Relaxed structures from a DFT study of the Ga vacancy at the threading edge (a-type) dislocation in GaN (P63mc)

They can include metastable forms and reference structures, such as a clean host or a free molecule. Learned potentials proposed many of the starting structures, and made any amorphous part.

The defect in the dipole's cell (Ga339N340, charge -1), relaxed in r2SCAN:
679
Lattice="27.1054 0 -0.0001 1.511 27.6512 -0.0001 0 0 10.3674" pbc="T T T"
Ga 4.124 4.729 0
Ga 7.871 4.743 -0.001
Ga 17.974 9.797 -0.001
Ga 21.076 9.766 0
Ga 24.167 9.85 0.003
Ga 27.193 10.052 0.002
Ga 22.579 12.562 0.004
Ga 25.582 12.777 0.001
Ga 1.436 13.067 0
Ga 4.447 13.27 0
Ga 7.512 13.288 -0.001
Ga 21.035 15.248 0.004
Ga 24.009 15.483 0
Ga 26.963 15.781 0.002
Ga 2.883 15.98 0.003
Ga 9.048 16.015 0
Ga 5.963 16.057 0.001
Ga 22.41 18.106 0.009
Ga 25.296 18.495 0.004
Ga 1.247 18.689 0.002
Ga 4.365 18.795 0.001
Ga 7.507 18.812 0
Ga 21.057 23.696 0.004
Ga 24.534 23.907 0.003
Ga 26.139 26.657 0
N 17.976 9.805 1.944
N 21.079 9.77 1.944
N 14.906 9.949 1.945
N 24.172 9.855 1.946
N 11.878 10.142 1.944
N 27.212 10.056 1.945
N 3.036 10.378 1.926
N 8.944 10.416 1.925
N 5.989 10.65 1.902
N 19.524 12.546 1.932
N 22.572 12.574 1.937
N 16.503 12.698 1.936
N 25.579 12.778 1.942
N 13.51 12.913 1.941
N 1.433 13.071 1.94
N 10.533 13.134 1.938
N 4.437 13.295 1.932
N 7.526 13.314 1.931
N 21.033 15.279 1.92
N 18.05 15.42 1.918
N 24.02 15.472 1.936
N 15.087 15.681 1.935
N 26.967 15.787 1.945
N 12.091 15.878 1.939
N 2.881 15.992 1.942
N 9.059 16.03 1.94
N 5.968 16.068 1.941
N 19.585 18.116 1.865
N 22.495 18.089 1.927
N 16.704 18.439 1.926
N 25.349 18.501 1.947
N 13.697 18.617 1.937
N 1.276 18.696 1.944
N 4.378 18.798 1.946
N 7.512 18.816 1.946
N 10.631 18.752 1.943
N 18.609 21.143 1.879
N 23.473 21.182 1.893
N 15.52 21.287 1.933
N 26.567 21.336 1.946
N 12.337 21.436 1.945
N 19.526 1.529 1.961
N 16.197 1.582 1.961
N 22.864 1.573 1.963
N 12.826 1.734 1.961
N 26.257 1.722 1.964
N 2.567 1.903 1.966
N 9.43 1.913 1.965
N 6.002 2.077 1.972
N 17.884 4.272 1.958
N 21.17 4.26 1.958
N 24.48 4.332 1.96
N 14.588 4.364 1.959
N 0.737 4.492 1.964
N 11.247 4.526 1.962
N 4.173 4.703 1.972
N 7.824 4.718 1.972
N 19.526 7.001 1.952
N 22.738 7.025 1.954
N 16.323 7.066 1.953
N 25.96 7.142 1.956
N 13.121 7.206 1.954
N 2.096 7.361 1.954
N 9.894 7.407 1.953
N 5.213 7.795 1.953
N 6.782 7.804 1.953
N 2.671 21.477 1.952
N 5.9 21.542 1.952
N 9.125 21.527 1.95
N 21.034 23.641 1.976
N 17.535 23.872 1.96
N 24.559 23.9 1.967
N 14.156 24.047 1.954
N 27.955 24.075 1.959
N 4.201 24.213 1.959
N 10.823 24.197 1.956
N 7.515 24.257 1.958
N 19.358 26.459 1.964
N 22.72 26.462 1.966
N 15.955 26.624 1.96
N 26.145 26.634 1.964
N 2.447 26.806 1.963
N 12.567 26.8 1.96
N 5.838 26.957 1.965
N 9.19 26.955 1.964
Ga 22.137 19.947 2.388
Ga 19.922 19.934 2.507
Ga 17.858 0.665 2.587
Ga 21.199 0.666 2.589
Ga 14.483 0.811 2.588
Ga 24.59 0.815 2.592
Ga 0.892 0.99 2.593
Ga 11.095 0.988 2.59
Ga 4.313 1.159 2.59
Ga 7.688 1.159 2.588
Ga 16.221 3.429 2.589
Ga 19.525 3.374 2.59
Ga 22.837 3.417 2.591
Ga 12.886 3.575 2.589
Ga 26.191 3.558 2.592
Ga 2.488 3.743 2.596
Ga 9.504 3.757 2.594
Ga 5.999 3.957 2.596
Ga 17.91 6.115 2.59
Ga 21.139 6.101 2.591
Ga 14.687 6.208 2.59
Ga 24.379 6.172 2.592
Ga 0.533 6.329 2.591
Ga 11.451 6.369 2.589
Ga 3.82 6.528 2.593
Ga 8.176 6.547 2.592
Ga 19.521 8.84 2.593
Ga 16.401 8.908 2.593
Ga 22.653 8.864 2.595
Ga 25.76 8.98 2.597
Ga 13.324 9.052 2.593
Ga 1.7 9.189 2.598
Ga 10.292 9.242 2.595
Ga 4.61 9.554 2.591
Ga 7.378 9.568 2.59
Ga 17.978 11.639 2.59
Ga 21.059 11.601 2.592
Ga 24.132 11.69 2.596
Ga 14.946 11.794 2.59
Ga 27.148 11.902 2.596
Ga 11.947 11.995 2.59
Ga 3.003 12.202 2.594
Ga 8.973 12.24 2.592
Ga 5.985 12.408 2.593
Ga 19.512 14.366 2.583
Ga 22.577 14.397 2.591
Ga 16.504 14.534 2.583
Ga 25.574 14.613 2.597
Ga 13.529 14.764 2.586
Ga 1.428 14.906 2.595
Ga 10.532 14.969 2.59
Ga 4.44 15.102 2.595
Ga 7.505 15.121 2.594
Ga 21.042 17.087 2.572
Ga 18.078 17.246 2.556
Ga 24.007 17.29 2.623
Ga 15.147 17.529 2.581
Ga 26.918 17.629 2.595
Ga 12.127 17.717 2.586
Ga 2.847 17.818 2.595
Ga 5.947 17.892 2.593
Ga 9.056 17.855 2.59
Ga 17.021 20.262 2.574
Ga 25.051 20.322 2.6
Ga 13.889 20.448 2.578
Ga 28.2 20.52 2.59
Ga 4.298 20.626 2.589
Ga 7.508 20.646 2.588
Ga 10.709 20.583 2.584
Ga 19.193 22.889 2.572
Ga 22.914 22.899 2.593
Ga 15.791 23.106 2.573
Ga 26.307 23.146 2.584
Ga 2.555 23.303 2.587
Ga 12.453 23.267 2.581
Ga 5.866 23.375 2.587
Ga 9.155 23.361 2.585
Ga 21.042 25.536 2.583
Ga 17.619 25.702 2.585
Ga 24.474 25.719 2.592
Ga 14.224 25.88 2.585
Ga 27.884 25.9 2.591
Ga 10.849 26.038 2.586
Ga 4.169 26.051 2.589
Ga 7.512 26.099 2.588
N 17.913 6.12 4.544
N 21.132 6.108 4.545
N 14.71 6.208 4.543
N 24.355 6.177 4.545
N 0.453 6.32 4.542
N 11.535 6.355 4.54
N 3.563 6.487 4.523
N 8.438 6.504 4.522
N 19.517 8.833 4.537
N 16.401 8.896 4.536
N 22.647 8.856 4.538
N 13.34 9.035 4.536
N 25.745 8.967 4.537
N 1.661 9.169 4.534
N 10.332 9.218 4.533
N 4.537 9.539 4.504
N 7.453 9.553 4.503
N 17.965 11.617 4.528
N 21.057 11.583 4.531
N 24.142 11.668 4.534
N 14.937 11.775 4.532
N 27.151 11.887 4.537
N 11.942 11.974 4.534
N 2.998 12.196 4.526
N 8.978 12.233 4.525
N 5.986 12.372 4.514
N 19.495 14.328 4.512
N 22.591 14.358 4.521
N 16.494 14.516 4.522
N 25.574 14.606 4.538
N 13.521 14.743 4.532
N 1.431 14.895 4.535
N 10.525 14.957 4.532
N 4.445 15.085 4.531
N 7.498 15.104 4.53
N 21.043 16.994 4.484
N 18.089 17.227 4.487
N 15.164 17.513 4.526
N 26.897 17.617 4.539
N 12.133 17.706 4.535
N 2.841 17.809 4.54
N 9.054 17.847 4.537
N 5.944 17.886 4.538
N 20.261 19.823 4.533
N 21.808 19.855 4.5
N 17.187 20.247 4.544
N 13.941 20.446 4.543
N 4.286 20.632 4.547
N 10.723 20.585 4.544
N 7.508 20.651 4.545
N 19.235 22.917 4.549
N 15.809 23.116 4.544
N 12.459 23.281 4.547
N 5.866 23.392 4.55
N 9.156 23.376 4.548
N 17.852 0.694 4.554
N 21.202 0.699 4.555
N 14.481 0.834 4.553
N 24.59 0.846 4.555
N 0.892 1.02 4.557
N 11.094 1.013 4.555
N 4.319 1.194 4.561
N 7.683 1.191 4.56
N 16.22 3.446 4.55
N 19.524 3.393 4.551
N 22.835 3.439 4.552
N 12.893 3.589 4.551
N 26.184 3.579 4.553
N 2.476 3.758 4.561
N 9.517 3.768 4.559
N 6.001 4.017 4.573
N 23.959 17.297 4.552
N 24.897 20.309 4.555
N 28.155 20.523 4.551
N 22.846 22.953 4.555
N 26.288 23.166 4.552
N 2.551 23.324 4.552
N 21.039 25.586 4.558
N 17.622 25.721 4.555
N 24.468 25.75 4.558
N 14.224 25.902 4.551
N 27.883 25.931 4.555
N 4.173 26.081 4.555
N 7.513 26.122 4.553
N 10.846 26.063 4.553
Ga 4.884 7.714 5.088
Ga 7.111 7.726 5.087
Ga 19.527 1.547 5.18
Ga 16.197 1.602 5.179
Ga 22.866 1.597 5.181
Ga 26.251 1.745 5.183
Ga 12.831 1.752 5.18
Ga 2.559 1.924 5.182
Ga 9.435 1.931 5.18
Ga 6.001 2.108 5.179
Ga 17.885 4.284 5.179
Ga 21.168 4.274 5.18
Ga 24.472 4.349 5.18
Ga 14.596 4.375 5.177
Ga 0.715 4.504 5.178
Ga 11.268 4.533 5.175
Ga 4.124 4.729 5.185
Ga 7.871 4.743 5.183
Ga 19.525 7.005 5.181
Ga 22.724 7.03 5.181
Ga 16.335 7.066 5.179
Ga 25.915 7.145 5.18
Ga 13.168 7.203 5.177
Ga 1.947 7.353 5.181
Ga 10.044 7.394 5.178
Ga 17.974 9.797 5.182
Ga 21.076 9.765 5.184
Ga 24.167 9.85 5.186
Ga 14.911 9.939 5.181
Ga 11.896 10.128 5.182
Ga 27.192 10.053 5.187
Ga 3.01 10.38 5.181
Ga 8.969 10.414 5.179
Ga 5.989 10.575 5.169
Ga 19.518 12.53 5.181
Ga 22.58 12.561 5.186
Ga 16.498 12.687 5.178
Ga 25.58 12.779 5.189
Ga 13.504 12.895 5.179
Ga 1.436 13.067 5.185
Ga 10.527 13.124 5.182
Ga 4.446 13.27 5.184
Ga 7.512 13.288 5.183
Ga 21.037 15.244 5.168
Ga 18.058 15.413 5.169
Ga 23.999 15.485 5.201
Ga 15.088 15.663 5.176
Ga 26.961 15.782 5.189
Ga 12.087 15.863 5.181
Ga 2.882 15.979 5.188
Ga 9.048 16.015 5.185
Ga 5.963 16.058 5.186
Ga 19.654 18.066 5.162
Ga 22.382 18.147 5.233
Ga 16.759 18.412 5.168
Ga 25.294 18.495 5.198
Ga 13.722 18.602 5.178
Ga 1.243 18.688 5.191
Ga 10.635 18.743 5.183
Ga 4.363 18.795 5.187
Ga 7.506 18.812 5.185
Ga 18.945 21.086 5.202
Ga 15.63 21.273 5.174
Ga 26.45 21.324 5.196
Ga 12.37 21.436 5.178
Ga 2.632 21.48 5.186
Ga 5.888 21.549 5.183
Ga 9.13 21.532 5.181
Ga 21.056 23.701 5.174
Ga 17.567 23.867 5.175
Ga 24.524 23.893 5.19
Ga 14.173 24.057 5.175
Ga 27.932 24.085 5.183
Ga 4.192 24.23 5.182
Ga 10.825 24.211 5.178
Ga 7.512 24.271 5.18
Ga 19.36 26.485 5.177
Ga 22.727 26.491 5.18
Ga 15.962 26.64 5.18
Ga 26.137 26.653 5.185
Ga 2.44 26.829 5.183
Ga 12.57 26.82 5.179
Ga 5.838 26.979 5.181
Ga 9.185 26.976 5.179
Ga 23.116 21.106 5.267
N 19.525 1.529 7.145
N 16.197 1.581 7.145
N 22.865 1.575 7.147
N 12.829 1.728 7.145
N 26.258 1.723 7.147
N 9.432 1.91 7.149
N 17.883 4.271 7.141
N 21.169 4.26 7.142
N 24.48 4.333 7.144
N 14.588 4.362 7.142
N 0.738 4.492 7.147
N 11.248 4.524 7.146
N 19.526 7 7.136
N 22.738 7.025 7.138
N 16.322 7.064 7.136
N 25.961 7.144 7.139
N 13.121 7.206 7.138
N 2.095 7.364 7.138
N 9.894 7.407 7.136
N 5.212 7.796 7.137
N 6.782 7.804 7.137
N 17.974 9.8 7.127
N 21.079 9.767 7.128
N 14.906 9.949 7.129
N 24.173 9.855 7.13
N 11.878 10.142 7.128
N 27.207 10.066 7.13
N 3.034 10.382 7.11
N 8.943 10.417 7.109
N 5.988 10.651 7.086
N 19.519 12.532 7.115
N 22.574 12.567 7.12
N 16.504 12.699 7.12
N 25.565 12.803 7.129
N 13.51 12.915 7.125
N 1.428 13.078 7.124
N 10.533 13.136 7.121
N 4.434 13.297 7.116
N 7.525 13.315 7.115
N 21.025 15.224 7.087
N 18.055 15.422 7.103
N 23.971 15.534 7.132
N 15.091 15.685 7.119
N 26.95 15.801 7.128
N 12.093 15.88 7.124
N 2.872 15.995 7.126
N 9.058 16.031 7.124
N 5.964 16.069 7.125
N 19.608 18.079 7.073
N 22.285 18.265 7.142
N 16.731 18.432 7.103
N 25.287 18.517 7.127
N 13.712 18.616 7.12
N 1.242 18.693 7.131
N 4.365 18.797 7.131
N 7.509 18.816 7.13
N 10.636 18.752 7.127
N 18.983 21.02 7.147
N 15.631 21.261 7.129
N 26.483 21.318 7.143
N 12.372 21.428 7.133
N 2.644 21.469 7.139
N 5.894 21.539 7.137
N 9.134 21.524 7.136
N 17.574 23.823 7.143
N 24.55 23.901 7.15
N 14.175 24.031 7.139
N 27.945 24.066 7.144
N 4.197 24.209 7.143
N 10.829 24.191 7.141
N 7.516 24.253 7.142
N 19.359 26.459 7.148
N 22.72 26.468 7.15
N 15.966 26.607 7.145
N 26.145 26.635 7.148
N 2.445 26.803 7.147
N 12.573 26.793 7.144
N 5.837 26.954 7.149
N 9.192 26.952 7.148
N 2.566 1.902 7.15
N 6.002 2.076 7.156
N 4.173 4.703 7.156
N 7.824 4.718 7.156
N 23.216 21.15 7.153
N 21.038 23.666 7.152
Ga 21.035 16.998 7.749
Ga 20.457 19.708 7.664
Ga 17.192 20.231 7.737
Ga 17.856 0.664 7.771
Ga 21.2 0.669 7.773
Ga 14.487 0.802 7.771
Ga 24.59 0.816 7.775
Ga 0.891 0.988 7.776
Ga 11.097 0.984 7.773
Ga 4.312 1.157 7.773
Ga 7.689 1.157 7.772
Ga 16.22 3.428 7.772
Ga 19.525 3.374 7.773
Ga 22.837 3.418 7.774
Ga 12.887 3.572 7.773
Ga 26.192 3.559 7.776
Ga 2.487 3.742 7.78
Ga 9.505 3.755 7.777
Ga 5.999 3.956 7.78
Ga 17.91 6.114 7.774
Ga 21.139 6.101 7.775
Ga 14.686 6.207 7.773
Ga 24.38 6.173 7.776
Ga 0.533 6.33 7.775
Ga 11.451 6.368 7.773
Ga 3.82 6.529 7.776
Ga 8.176 6.546 7.776
Ga 19.521 8.839 7.776
Ga 16.399 8.905 7.777
Ga 22.654 8.863 7.778
Ga 25.76 8.982 7.781
Ga 13.323 9.052 7.777
Ga 1.697 9.194 7.781
Ga 10.291 9.242 7.779
Ga 4.608 9.556 7.774
Ga 7.377 9.569 7.774
Ga 17.974 11.631 7.774
Ga 21.059 11.597 7.776
Ga 24.134 11.69 7.78
Ga 14.946 11.795 7.773
Ga 27.137 11.917 7.778
Ga 11.947 11.997 7.774
Ga 2.998 12.206 7.777
Ga 8.972 12.241 7.775
Ga 5.983 12.409 7.776
Ga 19.501 14.345 7.769
Ga 22.577 14.385 7.777
Ga 16.505 14.537 7.766
Ga 25.54 14.655 7.778
Ga 13.532 14.767 7.77
Ga 1.412 14.915 7.778
Ga 10.533 14.971 7.773
Ga 4.433 15.105 7.778
Ga 7.503 15.123 7.777
Ga 18.084 17.244 7.757
Ga 23.865 17.409 7.772
Ga 15.164 17.536 7.765
Ga 26.861 17.645 7.779
Ga 12.136 17.72 7.77
Ga 2.825 17.821 7.777
Ga 5.94 17.893 7.776
Ga 9.058 17.857 7.774
Ga 24.852 20.332 7.75
Ga 13.946 20.443 7.757
Ga 28.147 20.519 7.768
Ga 4.283 20.625 7.772
Ga 7.509 20.646 7.771
Ga 10.727 20.582 7.767
Ga 19.264 22.867 7.766
Ga 22.875 22.891 7.767
Ga 15.818 23.091 7.762
Ga 26.285 23.137 7.766
Ga 2.547 23.298 7.77
Ga 12.464 23.261 7.766
Ga 5.864 23.373 7.771
Ga 9.158 23.359 7.769
Ga 21.044 25.545 7.768
Ga 17.633 25.675 7.765
Ga 24.472 25.718 7.773
Ga 14.231 25.869 7.768
Ga 27.88 25.895 7.773
Ga 4.167 26.048 7.772
Ga 10.853 26.034 7.77
Ga 7.513 26.096 7.771
N 20.39 19.88 9.614
N 17.852 0.694 9.738
N 21.202 0.7 9.74
N 14.481 0.834 9.735
N 24.591 0.85 9.739
N 0.892 1.022 9.74
N 11.095 1.013 9.738
N 4.319 1.194 9.744
N 7.684 1.191 9.743
N 16.22 3.446 9.734
N 19.523 3.393 9.734
N 22.835 3.44 9.735
N 12.893 3.589 9.734
N 26.184 3.58 9.737
N 2.476 3.758 9.744
N 9.518 3.768 9.743
N 17.913 6.12 9.728
N 21.132 6.108 9.728
N 14.71 6.208 9.726
N 24.355 6.178 9.728
N 0.453 6.32 9.726
N 11.535 6.355 9.724
N 3.564 6.487 9.706
N 8.438 6.504 9.706
N 19.517 8.834 9.721
N 16.401 8.896 9.72
N 22.647 8.856 9.722
N 13.34 9.035 9.719
N 25.745 8.967 9.721
N 1.662 9.168 9.717
N 10.333 9.218 9.716
N 4.537 9.539 9.687
N 7.453 9.553 9.687
N 17.966 11.618 9.713
N 21.058 11.583 9.715
N 24.141 11.669 9.718
N 14.938 11.776 9.715
N 27.153 11.886 9.719
N 11.943 11.974 9.718
N 2.998 12.196 9.709
N 8.978 12.233 9.708
N 5.986 12.372 9.697
N 19.499 14.331 9.699
N 22.587 14.361 9.709
N 16.497 14.519 9.704
N 25.579 14.602 9.715
N 13.522 14.743 9.715
N 1.432 14.895 9.718
N 10.526 14.957 9.715
N 4.446 15.085 9.714
N 7.499 15.104 9.713
N 21.035 16.992 9.669
N 18.093 17.235 9.681
N 23.977 17.29 9.695
N 15.165 17.513 9.71
N 26.898 17.618 9.723
N 12.134 17.706 9.718
N 2.843 17.809 9.721
N 9.055 17.847 9.72
N 5.945 17.886 9.721
N 17.181 20.238 9.695
N 24.925 20.31 9.719
N 13.941 20.445 9.719
N 28.164 20.523 9.728
N 4.289 20.632 9.728
N 10.724 20.585 9.725
N 7.509 20.651 9.727
N 19.242 22.925 9.739
N 22.855 22.983 9.742
N 15.812 23.117 9.731
N 26.291 23.172 9.738
N 2.553 23.325 9.735
N 12.46 23.282 9.73
N 5.866 23.393 9.733
N 9.157 23.377 9.732
N 21.04 25.584 9.746
N 17.622 25.721 9.733
N 24.472 25.758 9.741
N 14.224 25.902 9.733
N 27.885 25.934 9.738
N 4.174 26.082 9.739
N 7.513 26.122 9.737
N 10.846 26.063 9.736
N 6.001 4.017 9.756
N 21.761 19.875 10.166
Ga 4.884 7.714 10.271
Ga 7.111 7.726 10.27
Ga 19.663 18.109 10.318
Ga 18.912 21.074 10.309
Ga 23.184 21.128 10.292
Ga 15.626 21.27 10.343
Ga 19.527 1.548 10.363
Ga 16.197 1.602 10.363
Ga 22.866 1.598 10.365
Ga 26.252 1.746 10.366
Ga 12.831 1.752 10.362
Ga 2.559 1.925 10.366
Ga 9.435 1.932 10.363
Ga 6.001 2.108 10.362
Ga 17.885 4.284 10.363
Ga 21.168 4.274 10.364
Ga 24.472 4.349 10.363
Ga 14.596 4.375 10.361
Ga 0.716 4.504 10.362
Ga 11.268 4.534 10.359
Ga 19.525 7.006 10.364
Ga 22.724 7.03 10.365
Ga 16.335 7.067 10.363
Ga 25.915 7.145 10.364
Ga 13.168 7.203 10.361
Ga 1.947 7.353 10.364
Ga 10.044 7.394 10.362
Ga 14.911 9.939 10.365
Ga 11.896 10.128 10.366
Ga 3.01 10.38 10.364
Ga 8.969 10.414 10.363
Ga 5.989 10.575 10.352
Ga 19.519 12.531 10.366
Ga 16.499 12.689 10.362
Ga 13.504 12.896 10.363
Ga 10.528 13.124 10.365
Ga 18.062 15.417 10.355
Ga 15.089 15.663 10.359
Ga 12.087 15.863 10.365
Ga 16.757 18.416 10.354
Ga 13.722 18.603 10.361
Ga 10.636 18.743 10.366
Ga 26.468 21.324 10.356
Ga 12.37 21.435 10.357
Ga 2.637 21.481 10.364
Ga 5.89 21.549 10.365
Ga 9.131 21.532 10.363
Ga 17.568 23.871 10.363
Ga 14.172 24.058 10.359
Ga 27.936 24.089 10.365
Ga 4.193 24.231 10.365
Ga 10.825 24.211 10.362
Ga 7.513 24.271 10.364
Ga 19.36 26.484 10.361
Ga 22.727 26.491 10.363
Ga 15.962 26.64 10.361
Ga 2.442 26.83 10.366
Ga 12.57 26.82 10.362
Ga 5.838 26.98 10.364
Ga 9.186 26.976 10.363
